Cs2PtF4BrCl (I4mm)

This crystal was modelled from Cs2PtF4Cl2 (I4/mmm; itself a constructed crystal) by replacing 50% of the Cl by Br in an ordered pattern.

How was it computed?
HSE06: hybrid DFT (VASP), gave the structure
r2SCAN: meta-GGA DFT (VASP), relaxed for itself
PET-MAD-S 1.6+D3(BJ): machine-learned potential, relaxed for itself

Computing times, on virtual CPUs of a shared Intel Xeon server
Method | k-points | One run
HSE06 (VASP) | 3×3×3 | 5.6 min on 16 CPUs
r2SCAN (VASP) | 5×5×5 | 4.9 min on 2 CPUs
r2SCAN+rVV10 (VASP) | 5×5×5 | 8.8 min on 2 CPUs
DD-r2SCANH (VASP) | 3×3×3 | 3.8 min on 12 CPUs
PET-MAD-S 1.6+D3(BJ) | n/a | under 1 s on 1 CPU
One run is the wall time to compute the 9-atom cell from scratch, at fixed geometry with those k-points, plus any analysis of its bands, orbitals and charges, which differs between methods. One run of DD-r2SCANH (VASP) leaves out the run for its permittivity. Semilocal runs correct the energies, forces and stresses of HSE06 (VASP) for a coarse k-mesh, and a single run's time leaves them out.

Spin-orbit coupling is left out of the properties listed below, though the crystal holds Pt. The formation energy's elemental references include the Br2 molecule. The HSE06 k-mesh is coarse, which can put its gap about 0.05 eV off.

Where are the atoms?
{"space_group": "I4mm (No. 107)", "abc_angstrom": [7.219, 7.219, 8.647], "angles": [90, 90, 90], "sites": [["F", "8c", 0.1914, 0.1914, 0.0015], ["Br", "2a", 0, 0, 0.2844], ["Cl", "2a", 0, 0, 0.7344], ["Cs", "4b", 0, 0.5, 0.2367], ["Pt", "2a", 0, 0, 0.0019]]}

What does the calculation predict?
Property | HSE06 | r2SCAN | PET-MAD-S 1.6+D3(BJ)
Band gap (eV) | 3.37 | 1.97 | n/a
Formation energy (eV/atom) | −1.930 | −2.052 | −2.106
Volume per atom (Å³) | 25.04 | 23.43 | 22.64
Bulk modulus (GPa) | n/a | n/a | 20

In HSE06 the gap is direct. The hybrid DD-r2SCANH in the program VASP disagrees on the band gap, giving 4.96 eV. The Bethe-Salpeter method HSE06+BSE in the program VASP has no result, as its attraction between an electron and a hole came out nearly as large as the gap, or larger.

What is known of its stability?
At 0 K, PET-MAD-S 1.6+D3(BJ) finds no imaginary vibration in a supercell of 72 atoms.